Relaxed point defects in TbIrSe3 (Cmcm)

Each is one defect in a periodic cell, named by the atoms that it adds and removes. Nearby atoms may have rearranged, and its site needn't be the most stable one. Unless it was free, the lattice is the bulk crystal's, which may come from another functional.

One Se vacancy (Ir10Se29Tb10, charge +2), loosely relaxed in r2SCAN+rVV10:
49
Lattice="1.9642 5.5854 9.2688 1.9642 -5.5854 9.2688 9.821 5.5854 0" pbc="T T T"
Se 3.879 1.01 2.306
Tb 5.891 3.124 2.308
Se 1.925 -1.541 4.32
Se 3.939 4.039 4.34
Se 7.879 4.035 4.341
Ir 3.907 0.017 4.619
Ir 9.815 5.594 4.751
Se 1.928 1.546 4.868
Se 5.906 1.557 4.907
Tb 1.995 -3.107 6.936
Se 3.941 -0.977 6.945
Tb 3.964 2.429 6.923
Se 5.905 4.596 6.945
Tb 7.844 2.43 6.971
Se 9.817 4.552 6.962
Tb 9.815 8.062 6.954
Se 3.904 -4.043 9.009
Se 1.98 1.546 8.956
Se 9.87 1.54 9.028
Se 5.898 1.559 8.993
Se 7.863 7.149 8.963
Ir 9.816 5.593 9.227
Ir 3.932 -0.018 9.275
Ir 7.875 0.015 9.275
Ir 5.872 5.597 9.259
Se 5.907 -1.558 9.544
Se 7.826 4.039 9.546
Se 3.893 4.035 9.552
Se 11.771 4.008 9.561
Se 9.843 9.627 9.566
Tb 4.003 -2.308 11.574
Se 3.935 0.954 11.595
Se 7.889 1.01 11.585
Tb 5.878 3.129 11.585
Tb 9.731 3.288 11.581
Se 9.786 6.54 11.571
Tb 11.778 8.614 11.582
Se 7.825 4.029 13.615
Se 11.784 4.003 13.601
Ir 3.934 0.003 13.935
Ir 7.879 0.01 13.895
Ir 9.819 5.565 13.888
Se 9.862 1.541 14.141
Se 5.906 1.56 14.196
Se 11.792 7.126 14.214
Se 3.961 -1.034 16.204
Tb 7.867 2.459 16.216
Se 9.837 4.605 16.216
Ir 3.935 0.008 18.415

One Se vacancy (Ir10Se29Tb10, charge -2), loosely relaxed in r2SCAN+rVV10:
49
Lattice="1.9642 5.5854 9.2688 1.9642 -5.5854 9.2688 9.821 5.5854 0" pbc="T T T"
Ir 9.815 5.559 0.033
Se 3.899 0.994 2.322
Tb 5.89 3.114 2.307
Se 9.798 6.623 2.312
Se 1.947 -1.56 4.318
Se 3.924 4.01 4.337
Se 7.865 4.026 4.333
Ir 5.899 5.585 4.624
Ir 9.831 5.6 4.636
Ir 3.921 -0.009 4.653
Se 1.974 1.579 4.93
Se 5.895 1.564 4.955
Tb 1.962 -3.177 6.906
Se 3.879 -1.03 6.994
Tb 3.926 2.389 7.017
Tb 7.888 2.464 6.96
Se 5.89 4.59 6.951
Se 9.899 4.571 6.984
Tb 9.854 7.973 7.005
Se 3.866 -3.945 8.984
Se 1.975 1.4 8.987
Se 5.969 1.616 8.951
Se 9.914 1.651 8.967
Se 7.82 7.184 8.951
Ir 3.978 0 9.267
Ir 7.871 -0.009 9.287
Ir 5.87 5.595 9.27
Ir 9.781 5.576 9.274
Se 5.897 -1.544 9.549
Se 7.832 4.052 9.536
Se 3.915 4.015 9.572
Se 9.816 9.599 9.581
Tb 3.947 -2.39 11.536
Tb 9.777 3.2 11.532
Tb 11.768 8.671 11.543
Se 3.925 0.961 11.558
Se 7.861 1.004 11.583
Tb 5.875 3.12 11.562
Se 9.79 6.542 11.568
Se 7.846 4.024 13.607
Se 11.775 4.027 13.555
Ir 3.926 -0.008 13.893
Ir 9.818 5.585 13.907
Se 5.902 1.556 14.189
Se 9.831 1.574 14.204
Se 11.791 7.144 14.17
Se 3.941 -1.008 16.235
Tb 7.859 2.465 16.237
Se 9.868 4.588 16.234

One Se vacancy (Ir10Se29Tb10, charge +1, atomic moments summing to 0.7 μB), loosely relaxed in r2SCAN+rVV10:
49
Lattice="1.9642 5.5854 9.2688 1.9642 -5.5854 9.2688 9.821 5.5854 0" pbc="T T T"
Se 3.886 1.002 2.307
Tb 5.891 3.122 2.306
Se 1.93 -1.548 4.315
Se 3.935 4.031 4.335
Se 7.874 4.036 4.334
Ir 3.912 0.008 4.616
Ir 9.818 5.595 4.691
Se 1.937 1.551 4.855
Se 5.904 1.556 4.916
Se 3.933 -0.988 6.94
Tb 3.946 2.451 6.928
Se 5.907 4.599 6.946
Se 9.826 4.577 6.948
Tb 9.829 8.06 6.94
Tb 1.982 -3.134 6.953
Tb 7.861 2.44 6.967
Se 3.91 -4.031 9.025
Se 1.977 1.552 8.955
Se 5.9 1.561 8.981
Se 9.863 1.555 9.045
Se 7.867 7.149 8.964
Ir 9.82 5.585 9.239
Ir 3.931 -0.009 9.264
Ir 7.872 0.01 9.279
Ir 5.881 5.596 9.263
Se 5.901 -1.558 9.546
Se 7.833 4.035 9.549
Se 3.901 4.039 9.564
Se 11.775 4.008 9.564
Se 9.837 9.626 9.578
Tb 3.988 -2.349 11.572
Se 3.929 0.966 11.58
Se 7.882 1.003 11.586
Tb 5.875 3.127 11.581
Tb 9.748 3.243 11.582
Se 9.791 6.547 11.577
Tb 11.778 8.654 11.578
Se 7.832 4.025 13.609
Se 11.78 4 13.593
Ir 3.932 -0.013 13.908
Ir 7.872 0.006 13.895
Ir 9.819 5.57 13.894
Se 9.858 1.549 14.139
Se 5.899 1.554 14.192
Se 11.794 7.128 14.206
Se 3.953 -0.997 16.215
Tb 7.863 2.454 16.215
Se 9.838 4.601 16.22
Ir 3.934 0.015 18.501

One Se vacancy (Ir10Se29Tb10, charge -1, atomic moments summing to 0.9 μB), loosely relaxed in r2SCAN+rVV10:
49
Lattice="1.9642 5.5854 9.2688 1.9642 -5.5854 9.2688 9.821 5.5854 0" pbc="T T T"
Ir 9.82 5.587 0.013
Se 3.907 0.994 2.325
Tb 5.894 3.109 2.309
Se 9.803 6.621 2.308
Se 1.952 -1.56 4.319
Se 3.924 4.016 4.337
Se 7.863 4.028 4.333
Ir 9.831 5.599 4.639
Ir 3.92 -0.006 4.656
Se 1.976 1.575 4.928
Se 5.897 1.558 4.946
Tb 1.967 -3.155 6.921
Se 3.876 -1.027 6.992
Tb 3.926 2.407 7.003
Tb 7.871 2.477 6.955
Se 5.884 4.601 6.953
Se 9.889 4.572 6.983
Tb 9.846 7.988 6.992
Se 3.896 -3.964 8.984
Se 1.975 1.422 8.989
Se 5.945 1.587 8.953
Se 9.874 1.613 8.967
Se 7.829 7.171 8.959
Ir 3.934 -0.037 9.276
Ir 7.885 0.003 9.273
Ir 5.867 5.601 9.271
Ir 9.804 5.569 9.27
Se 7.833 4.052 9.54
Se 5.908 -1.543 9.55
Se 3.909 4.02 9.567
Se 9.821 9.599 9.569
Tb 3.954 -2.401 11.543
Tb 9.777 3.186 11.543
Se 3.921 0.956 11.566
Se 7.857 1.001 11.585
Tb 5.872 3.114 11.56
Se 9.803 6.538 11.57
Tb 11.774 8.665 11.555
Se 7.845 4.028 13.606
Se 11.781 4.033 13.557
Ir 3.932 -0.001 13.903
Ir 7.864 0.004 13.899
Ir 9.821 5.585 13.907
Se 5.906 1.562 14.189
Se 9.835 1.574 14.199
Se 11.793 7.144 14.183
Se 3.938 -1.006 16.23
Tb 7.866 2.472 16.229
Se 9.863 4.591 16.227

One Tb vacancy (Ir10Se30Tb9, charge -2, atomic moments summing to 0.8 μB), loosely relaxed in r2SCAN+rVV10:
49
Lattice="1.9642 5.5854 9.2688 1.9642 -5.5854 9.2688 9.821 5.5854 0" pbc="T T T"
Se 3.976 0.984 2.31
Tb 6.024 3.145 2.312
Se 9.81 6.593 2.308
Se 1.918 -1.558 4.304
Se 3.938 4.009 4.324
Se 7.878 4.034 4.304
Ir 3.913 -0.01 4.64
Ir 5.9 5.584 4.64
Ir 9.821 5.615 4.633
Se 1.981 1.565 4.916
Se 5.913 1.56 4.921
Tb 1.952 -3.13 6.928
Tb 7.88 2.469 6.929
Se 5.91 4.599 6.945
Se 9.829 4.623 6.947
Se 3.936 -0.992 6.951
Tb 3.929 2.47 6.959
Tb 9.853 8.034 6.965
Se 3.942 -4.02 8.96
Se 1.983 1.573 8.952
Se 5.889 1.562 8.97
Se 9.82 1.569 8.976
Se 7.889 7.151 8.981
Ir 1.964 -5.553 9.25
Ir 7.871 -0.008 9.249
Ir 5.883 5.584 9.248
Ir 3.929 -0.027 9.287
Ir 9.834 5.563 9.294
Se 11.778 3.999 9.549
Se 5.91 -1.581 9.56
Se 3.884 4.03 9.58
Se 7.827 4.009 9.564
Se 9.847 9.613 9.582
Tb 3.938 -2.463 11.577
Se 3.785 0.951 11.575
Se 7.79 0.984 11.578
Tb 5.742 3.148 11.578
Tb 9.792 3.122 11.582
Se 9.969 6.545 11.584
Se 7.819 4.003 13.595
Se 11.771 3.995 13.607
Ir 3.91 -0.026 13.866
Ir 9.818 5.555 13.87
Se 5.874 1.561 14.182
Se 9.823 1.564 14.199
Se 11.784 7.15 14.214
Se 3.948 -0.967 16.209
Tb 7.867 2.453 16.212
Se 9.844 4.591 16.207

One Ir vacancy (Ir9Se30Tb10, charge -3), relaxed in r2SCAN+rVV10:
49
Lattice="1.9642 5.5854 9.2688 1.9642 -5.5854 9.2688 9.821 5.5854 0" pbc="T T T"
Se 3.929 0.967 2.309
Tb 5.901 3.109 2.268
Se 9.799 6.413 2.35
Se 3.923 4.004 4.296
Se 1.942 -1.559 4.366
Se 7.865 4.039 4.367
Ir 3.928 -0.013 4.637
Ir 5.892 5.586 4.634
Ir 9.824 5.64 4.739
Se 1.992 1.576 4.968
Se 5.89 1.572 4.955
Se 3.91 -1.014 6.938
Tb 1.973 -3.294 7.005
Tb 7.905 2.452 7.006
Tb 3.901 2.591 6.999
Se 5.936 4.605 6.954
Se 9.876 4.557 7.004
Tb 9.871 8.168 6.988
Se 3.965 -3.978 8.917
Se 9.82 1.586 8.938
Se 1.958 1.572 8.97
Se 5.923 1.562 8.965
Se 7.852 7.123 8.972
Ir 3.924 0.022 9.239
Ir 7.871 0.004 9.276
Ir 5.878 5.582 9.261
Ir 9.825 5.564 9.297
Se 5.896 -1.538 9.564
Se 3.928 4 9.599
Se 7.826 4.024 9.572
Se 11.791 4.013 9.568
Se 9.784 9.565 9.62
Tb 3.878 -2.582 11.55
Se 3.872 1.029 11.532
Tb 9.847 2.995 11.538
Tb 5.843 3.134 11.531
Tb 11.776 8.88 11.532
Se 7.813 0.982 11.583
Se 9.839 6.6 11.598
Se 7.859 4.014 13.582
Se 11.757 4.01 13.569
Ir 3.925 -0.053 13.798
Ir 9.821 5.599 13.899
Se 5.884 1.547 14.17
Se 9.825 1.583 14.241
Se 11.806 7.146 14.171
Se 3.949 -0.827 16.187
Se 9.819 4.619 16.228
Tb 7.847 2.477 16.269

One interstitial Tb atom (Ir10Se30Tb11, charge +3), loosely relaxed in r2SCAN+rVV10:
51
Lattice="1.9642 5.5854 9.2688 1.9642 -5.5854 9.2688 9.821 5.5854 0" pbc="T T T"
Tb 1.961 0.131 2.316
Se 4.382 0.989 2.311
Tb 5.971 3.293 2.308
Se 1.95 -1.692 4.381
Se 3.945 3.985 4.36
Se 7.853 3.967 4.376
Ir 3.965 -0.055 4.61
Ir 9.783 5.531 4.605
Ir 5.904 5.536 4.661
Se 1.976 1.538 4.811
Se 5.926 1.522 4.937
Se 3.932 -1.04 6.936
Tb 3.957 2.387 6.9
Tb 7.873 2.412 6.947
Se 9.847 4.551 6.929
Tb 9.831 8.007 6.911
Tb 1.973 -3.19 6.99
Se 5.904 4.549 6.965
Se 1.971 1.493 8.924
Se 7.892 7.12 8.948
Se 5.912 1.497 8.955
Se 9.812 1.526 8.962
Se 3.936 -4.046 9.084
Ir 3.928 -0.05 9.228
Ir 7.871 -0.054 9.248
Ir 9.814 5.54 9.232
Ir 5.93 5.536 9.285
Ir 11.753 11.114 9.284
Se 5.903 -1.6 9.533
Se 3.922 3.895 9.51
Se 7.843 3.97 9.514
Se 11.754 3.987 9.53
Se 9.822 9.542 9.505
Tb 3.922 -2.044 11.579
Se 3.911 0.909 11.582
Se 7.886 0.904 11.589
Se 11.315 0.988 11.578
Tb 5.972 2.889 11.593
Tb 9.724 3.288 11.582
Se 9.757 6.497 11.573
Tb 11.687 8.479 11.574
Se 11.763 3.987 13.625
Se 7.843 3.959 13.655
Ir 3.935 -0.053 13.937
Ir 9.814 5.533 13.912
Se 5.91 1.49 14.244
Se 9.81 1.53 14.214
Se 11.791 7.078 14.212
Se 3.966 -1.043 16.229
Se 9.841 4.549 16.214
Tb 7.88 2.42 16.251

One interstitial Ir atom (Ir11Se30Tb10, charge +3), loosely relaxed in r2SCAN+rVV10:
51
Lattice="1.9642 5.5854 9.2688 1.9642 -5.5854 9.2688 9.821 5.5854 0" pbc="T T T"
Se 3.928 0.986 2.349
Tb 5.919 3.052 2.338
Se 9.751 6.556 2.315
Se 3.918 4.02 4.308
Se 1.93 -1.556 4.38
Se 7.849 4.022 4.366
Ir 9.813 5.593 4.637
Ir 3.927 0.001 4.692
Se 1.968 1.558 4.921
Se 5.904 1.534 5.021
Tb 1.99 -3.192 6.944
Se 3.946 -1.066 6.945
Tb 3.863 2.572 6.903
Tb 7.952 2.577 6.932
Se 5.897 4.641 6.947
Se 9.903 4.626 6.957
Tb 9.83 7.999 6.951
Se 5.904 1.372 8.662
Se 3.937 -4.057 8.991
Se 1.975 1.536 8.957
Se 9.834 1.542 8.964
Se 7.878 7.12 8.997
Ir 3.921 -0.092 9.227
Ir 7.87 -0.089 9.233
Ir 5.896 5.575 9.285
Ir 9.829 5.565 9.279
Ir 11.782 11.151 9.268
Se 5.883 -1.719 9.515
Se 11.765 3.97 9.535
Se 9.829 9.566 9.542
Se 3.919 4.001 9.556
Se 7.855 4.009 9.568
Ir 5.889 0.863 10.913
Tb 3.891 -2.521 11.59
Se 3.651 0.923 11.606
Se 8.127 0.934 11.608
Tb 9.857 3.279 11.601
Se 9.882 6.552 11.607
Tb 11.738 8.854 11.601
Tb 5.891 3.532 11.665
Se 11.772 4.01 13.641
Se 7.874 4.026 13.663
Ir 3.907 -0.008 13.865
Ir 7.868 -0.002 13.863
Ir 9.823 5.591 13.953
Se 5.893 1.576 14.144
Se 9.842 1.572 14.19
Se 11.786 7.156 14.204
Se 3.886 -0.951 16.206
Tb 7.869 2.348 16.193
Se 9.833 4.526 16.216

One interstitial Ir atom (Ir11Se30Tb10, charge +2, atomic moments summing to 0.8 μB), relaxed in r2SCAN+rVV10:
51
Lattice="1.9642 5.5854 9.2688 1.9642 -5.5854 9.2688 9.821 5.5854 0" pbc="T T T"
Se 3.919 0.993 2.344
Tb 5.899 3.083 2.325
Se 9.764 6.572 2.323
Se 3.921 4.035 4.325
Se 1.937 -1.559 4.376
Se 7.855 4.025 4.361
Ir 5.919 5.587 4.635
Ir 9.82 5.593 4.639
Ir 3.928 0.008 4.675
Se 1.971 1.563 4.921
Se 5.908 1.569 4.936
Se 3.939 -1.055 6.941
Tb 3.887 2.544 6.896
Tb 7.93 2.551 6.912
Tb 1.989 -3.19 6.952
Se 5.9 4.627 6.965
Se 9.893 4.618 6.958
Tb 9.833 8.005 6.959
Se 5.904 1.402 8.578
Se 3.936 -4.054 8.998
Se 1.978 1.541 8.965
Se 9.834 1.542 8.969
Se 7.874 7.119 8.994
Ir 3.909 -0.083 9.228
Ir 7.887 -0.089 9.242
Ir 5.894 5.57 9.29
Ir 9.826 5.567 9.279
Ir 11.783 11.15 9.286
Se 5.881 -1.702 9.501
Se 11.761 3.97 9.543
Se 3.917 3.995 9.556
Se 7.856 4.003 9.561
Se 9.835 9.56 9.55
Ir 5.884 0.867 10.856
Tb 3.905 -2.496 11.592
Se 3.681 0.903 11.635
Se 8.087 0.916 11.633
Tb 9.844 3.259 11.605
Tb 5.888 3.487 11.648
Se 9.861 6.563 11.602
Tb 11.748 8.828 11.602
Se 11.77 4.006 13.648
Se 7.87 4.03 13.656
Ir 3.897 -0.013 13.91
Ir 9.824 5.591 13.942
Se 5.893 1.564 14.176
Se 9.848 1.571 14.203
Se 11.785 7.152 14.21
Se 3.908 -0.969 16.233
Tb 7.864 2.359 16.195
Se 9.834 4.538 16.217

Se in place of one Tb atom (Ir10Se31Tb9, charge +1), loosely relaxed in r2SCAN+rVV10:
50
Lattice="1.9642 5.5854 9.2688 1.9642 -5.5854 9.2688 9.821 5.5854 0" pbc="T T T"
Se 4.016 0.982 2.33
Tb 5.937 3.27 2.309
Se 9.808 6.539 2.31
Se 1.94 -1.531 4.328
Se 3.934 4.031 4.334
Se 7.886 4.059 4.312
Ir 3.941 0.014 4.662
Ir 9.832 5.625 4.655
Se 5.913 1.595 4.929
Se 1.99 1.563 4.97
Tb 1.999 -3.074 6.938
Tb 7.855 2.525 6.933
Se 5.914 4.643 6.948
Tb 9.818 8.099 6.949
Se 3.963 -0.964 6.97
Tb 3.957 2.529 6.959
Se 9.844 4.633 6.964
Se 9.82 1.564 8.923
Se 3.942 -4.013 8.971
Se 1.971 1.504 8.997
Se 5.899 1.598 8.966
Se 7.877 7.173 8.975
Ir 1.962 -5.547 9.233
Ir 7.85 0.018 9.227
Ir 3.921 0.008 9.299
Ir 5.888 5.597 9.266
Ir 9.833 5.582 9.309
Se 5.891 -1.559 9.549
Se 7.84 4.028 9.553
Se 11.78 3.992 9.583
Se 3.884 4.056 9.58
Se 9.83 9.637 9.557
Tb 3.934 -2.561 11.59
Se 4.009 0.946 11.572
Se 7.746 0.976 11.563
Tb 9.798 3.025 11.57
Tb 5.844 3.278 11.584
Se 9.739 6.526 11.583
Se 11.787 8.023 11.582
Se 7.846 4.026 13.611
Se 11.776 3.992 13.573
Ir 3.921 -0.001 13.852
Ir 7.863 0.015 13.898
Ir 9.834 5.587 13.855
Se 5.897 1.584 14.185
Se 9.831 1.573 14.192
Se 11.797 7.089 14.154
Se 3.942 -0.949 16.193
Tb 7.871 2.448 16.215
Se 9.818 4.622 16.19

Se in place of one Tb atom (Ir10Se31Tb9, charge -1), loosely relaxed in r2SCAN+rVV10:
50
Lattice="1.9642 5.5854 9.2688 1.9642 -5.5854 9.2688 9.821 5.5854 0" pbc="T T T"
Se 4.027 1.002 2.317
Tb 5.988 3.262 2.306
Se 9.814 6.556 2.309
Se 1.949 -1.523 4.342
Se 3.936 4.035 4.305
Se 7.874 4.061 4.329
Ir 9.832 5.627 4.649
Ir 3.941 0.023 4.654
Se 1.994 1.587 4.884
Se 5.937 1.594 4.923
Tb 3.949 2.482 6.914
Se 5.911 4.629 6.947
Tb 9.836 8.06 6.921
Tb 1.973 -3.108 6.97
Se 3.966 -0.987 6.96
Tb 7.867 2.484 6.977
Se 9.822 4.607 6.954
Se 1.98 1.455 8.699
Se 3.949 -4.011 8.969
Se 5.876 1.591 8.973
Se 9.818 1.592 9.012
Se 7.895 7.176 8.965
Ir 1.964 -5.542 9.235
Ir 7.854 0.023 9.229
Ir 3.924 -0.011 9.269
Ir 5.893 5.607 9.252
Ir 9.838 5.577 9.266
Se 9.826 9.647 9.542
Se 5.899 -1.555 9.563
Se 7.838 4.035 9.582
Se 11.777 4.003 9.573
Se 3.899 4.058 9.558
Tb 3.938 -2.518 11.571
Se 3.839 1.005 11.579
Se 7.737 0.994 11.571
Tb 9.796 3.058 11.588
Tb 5.788 3.261 11.582
Se 9.899 6.586 11.582
Se 11.776 8.113 11.588
Se 7.84 4.029 13.589
Se 11.779 4.001 13.583
Ir 3.918 -0.011 13.893
Ir 7.861 0.02 13.909
Ir 9.834 5.571 13.89
Se 5.877 1.584 14.193
Se 9.824 1.571 14.19
Se 11.792 7.027 14.484
Se 3.966 -0.985 16.204
Tb 7.868 2.444 16.211
Se 9.81 4.593 16.198

Se in place of one Ir atom (Ir9Se31Tb10, charge +1), relaxed in r2SCAN+rVV10:
50
Lattice="1.9642 5.5854 9.2688 1.9642 -5.5854 9.2688 9.821 5.5854 0" pbc="T T T"
Se 3.889 0.965 2.311
Tb 5.844 3.084 2.343
Se 9.793 6.584 2.399
Se 1.947 -1.561 4.33
Se 3.928 4.01 4.337
Se 7.854 4.018 4.341
Ir 3.928 -0.011 4.625
Ir 5.894 5.573 4.634
Ir 9.816 5.592 4.672
Se 5.897 1.543 4.927
Se 1.979 1.554 4.933
Tb 1.986 -3.041 6.904
Se 3.972 -0.971 6.943
Tb 7.833 2.474 6.913
Se 5.893 4.592 6.945
Tb 9.836 8.023 6.948
Tb 3.95 2.423 6.953
Se 9.821 4.596 6.96
Se 4.033 -3.949 8.925
Se 9.729 1.63 8.944
Se 1.966 1.547 8.986
Se 5.913 1.554 8.984
Se 7.862 7.119 8.971
Ir 3.93 -0.004 9.267
Ir 7.851 -0.019 9.281
Se 1.972 5.573 9.262
Ir 5.901 5.577 9.255
Ir 9.82 5.565 9.271
Se 5.886 -1.559 9.568
Se 4.022 3.929 9.591
Se 7.838 4.006 9.554
Se 11.784 4.013 9.553
Se 9.72 9.508 9.613
Tb 3.914 -2.464 11.594
Se 3.928 0.965 11.577
Se 7.858 0.967 11.592
Tb 5.919 3.086 11.626
Tb 9.803 3.131 11.583
Se 9.781 6.532 11.594
Tb 11.763 8.608 11.633
Se 7.856 4.018 13.609
Se 11.773 4.006 13.605
Ir 3.937 -0.031 13.867
Ir 9.825 5.572 13.913
Se 5.898 1.543 14.198
Se 9.824 1.551 14.2
Se 11.805 7.123 14.208
Se 3.961 -1.027 16.135
Tb 7.909 2.477 16.191
Se 9.864 4.594 16.226

Se in place of one Ir atom (Ir9Se31Tb10, charge -1), loosely relaxed in r2SCAN+rVV10:
50
Lattice="1.9642 5.5854 9.2688 1.9642 -5.5854 9.2688 9.821 5.5854 0" pbc="T T T"
Se 9.829 5.137 0.776
Se 3.857 0.977 2.282
Tb 5.836 3.076 2.315
Se 9.779 6.77 2.536
Se 1.924 -1.56 4.307
Se 3.943 4.009 4.315
Se 7.881 4.045 4.305
Ir 3.921 -0.012 4.609
Ir 9.822 5.655 4.713
Se 5.892 1.551 4.938
Se 2.01 1.58 4.951
Se 3.909 -1.007 6.906
Tb 3.924 2.541 6.933
Tb 7.885 2.485 6.947
Se 5.935 4.617 6.912
Se 9.881 4.562 6.948
Tb 9.872 8.123 6.923
Tb 1.982 -3.251 6.98
Se 3.992 -3.946 8.916
Se 1.969 1.562 8.945
Se 5.927 1.565 8.94
Se 9.763 1.639 8.924
Se 7.863 7.145 8.943
Ir 3.93 0.007 9.201
Ir 7.843 0.003 9.241
Ir 5.905 5.602 9.22
Ir 9.826 5.571 9.228
Se 5.908 -1.536 9.512
Se 4.168 3.859 9.536
Se 7.817 4.038 9.501
Se 11.787 4.021 9.521
Se 9.602 9.47 9.562
Tb 3.953 -2.386 11.529
Se 3.986 0.925 11.531
Tb 9.761 3.214 11.522
Se 7.883 0.99 11.556
Tb 5.919 3.093 11.595
Se 9.721 6.496 11.577
Tb 11.771 8.458 11.618
Se 7.841 4.013 13.605
Se 11.767 4.003 13.585
Ir 3.939 -0.081 13.83
Ir 7.865 0 13.872
Ir 9.815 5.563 13.912
Se 5.889 1.532 14.171
Se 9.801 1.591 14.234
Se 11.808 7.091 14.211
Se 3.957 -0.864 16.204
Tb 7.847 2.472 16.244
Se 9.822 4.597 16.21

Tb in place of one Se atom (Ir10Se29Tb11, charge +1), loosely relaxed in r2SCAN+rVV10:
50
Lattice="1.9642 5.5854 9.2688 1.9642 -5.5854 9.2688 9.821 5.5854 0" pbc="T T T"
Se 3.891 0.941 2.305
Tb 5.85 3.05 2.306
Se 3.95 3.997 4.308
Se 7.873 3.988 4.33
Se 1.936 -1.583 4.36
Ir 3.909 -0.022 4.634
Ir 9.845 5.559 4.574
Se 1.945 1.534 4.803
Se 5.887 1.546 4.957
Se 3.924 -1.02 6.946
Tb 3.903 2.477 6.916
Se 5.901 4.599 6.916
Tb 9.88 7.968 6.884
Tb 1.976 -3.172 6.999
Tb 7.899 2.483 6.974
Se 9.846 4.63 7.029
Se 5.913 1.558 8.945
Se 1.976 1.517 8.958
Se 7.885 7.113 8.964
Se 3.91 -4.034 9.064
Se 9.866 1.586 9.065
Ir 3.945 -0.008 9.237
Ir 5.882 5.584 9.242
Ir 7.876 -0.007 9.315
Ir 9.823 5.526 9.328
Ir 1.995 5.562 9.3
Se 3.909 4.02 9.531
Se 7.798 4.019 9.525
Se 5.896 -1.573 9.556
Se 11.811 3.992 9.59
Se 9.851 9.554 9.567
Se 4.001 0.959 11.535
Tb 3.958 -2.444 11.583
Tb 10.38 0.41 11.574
Se 7.709 1.07 11.583
Tb 5.817 3.231 11.584
Tb 9.681 3.724 11.607
Tb 11.901 8.565 11.585
Se 9.804 6.587 11.66
Se 11.778 3.983 13.59
Se 7.813 4.026 13.685
Ir 3.944 -0.081 13.821
Ir 7.869 0.004 13.859
Ir 9.818 5.582 13.982
Se 9.863 1.586 14.114
Se 5.883 1.528 14.2
Se 11.828 7.096 14.238
Se 3.928 -0.998 16.123
Tb 7.849 2.433 16.244
Se 9.866 4.549 16.269

Tb in place of one Se atom (Ir10Se29Tb11, charge +3), loosely relaxed in r2SCAN+rVV10:
50
Lattice="1.9642 5.5854 9.2688 1.9642 -5.5854 9.2688 9.821 5.5854 0" pbc="T T T"
Se 3.853 0.935 2.298
Tb 5.811 3.012 2.308
Se 3.936 4.014 4.325
Se 7.888 3.966 4.339
Se 1.952 -1.575 4.354
Ir 3.92 -0.014 4.636
Ir 9.891 5.567 4.647
Se 1.961 1.538 4.843
Se 5.896 1.54 4.937
Tb 3.944 2.452 6.926
Se 5.911 4.588 6.907
Tb 9.852 8.022 6.905
Tb 1.99 -3.131 6.973
Se 3.928 -0.994 6.955
Tb 7.859 2.415 6.982
Se 9.791 4.569 6.976
Se 1.992 1.525 8.943
Se 7.872 7.126 8.949
Se 3.925 -4.045 9.02
Se 5.911 1.558 8.976
Se 9.885 1.587 9.082
Ir 5.892 5.583 9.225
Ir 9.822 5.568 9.241
Ir 3.953 -0.011 9.259
Ir 7.886 -0.002 9.334
Ir 2.036 5.56 9.277
Se 3.93 4.015 9.526
Se 7.813 4.031 9.508
Se 5.902 -1.569 9.561
Se 11.804 4.012 9.562
Se 9.855 9.549 9.568
Tb 3.949 -2.439 11.572
Tb 10.2 0.341 11.594
Se 4.024 0.933 11.581
Se 7.649 1.083 11.587
Tb 5.834 3.268 11.59
Tb 9.703 3.699 11.586
Se 9.787 6.56 11.606
Tb 11.9 8.502 11.58
Se 11.798 4.004 13.603
Se 7.826 4.029 13.672
Ir 7.881 -0.007 13.847
Ir 3.948 -0.028 13.906
Ir 9.828 5.583 13.951
Se 9.872 1.584 14.113
Se 5.907 1.543 14.212
Se 11.82 7.109 14.24
Se 3.935 -1.018 16.188
Tb 7.858 2.47 16.237
Se 9.86 4.59 16.26

Tb in place of one Se atom (Ir10Se29Tb11, charge +5), loosely relaxed in r2SCAN+rVV10:
50
Lattice="1.9642 5.5854 9.2688 1.9642 -5.5854 9.2688 9.821 5.5854 0" pbc="T T T"
Se 3.841 0.959 2.293
Tb 5.811 3.012 2.313
Se 1.948 -1.552 4.329
Se 7.905 3.964 4.347
Se 3.953 4.022 4.361
Ir 3.917 0.005 4.624
Ir 5.944 5.574 4.589
Se 1.949 1.526 4.847
Ir 9.896 5.569 4.759
Se 5.904 1.537 4.92
Tb 1.998 -3.099 6.944
Se 3.934 -0.977 6.95
Tb 3.97 2.427 6.919
Se 5.909 4.595 6.913
Tb 9.81 8.014 6.932
Tb 7.825 2.384 6.991
Se 9.755 4.529 6.997
Se 1.986 1.513 8.929
Se 3.906 -4.072 9.008
Se 5.901 1.55 8.996
Se 9.888 1.573 9.048
Se 7.851 7.136 8.96
Ir 2.043 5.56 9.161
Ir 5.871 5.592 9.216
Ir 9.794 5.59 9.214
Ir 3.937 -0.032 9.27
Ir 7.89 -0.002 9.328
Se 5.91 -1.567 9.544
Se 3.918 4.008 9.514
Se 7.797 4.034 9.511
Se 11.777 4.012 9.544
Se 9.854 9.55 9.57
Tb 3.999 -2.311 11.574
Tb 10.231 0.349 11.592
Se 4.032 0.899 11.6
Se 7.67 1.059 11.595
Tb 5.848 3.27 11.592
Tb 9.697 3.717 11.582
Se 9.784 6.551 11.597
Tb 11.895 8.444 11.572
Se 11.807 4.007 13.614
Se 7.828 4.036 13.672
Ir 9.837 5.581 13.943
Ir 3.973 -0.003 13.956
Se 9.878 1.573 14.13
Se 5.93 1.543 14.228
Se 11.828 7.113 14.243
Se 3.911 -1.077 16.18
Tb 7.876 2.485 16.236
Se 9.863 4.607 16.253
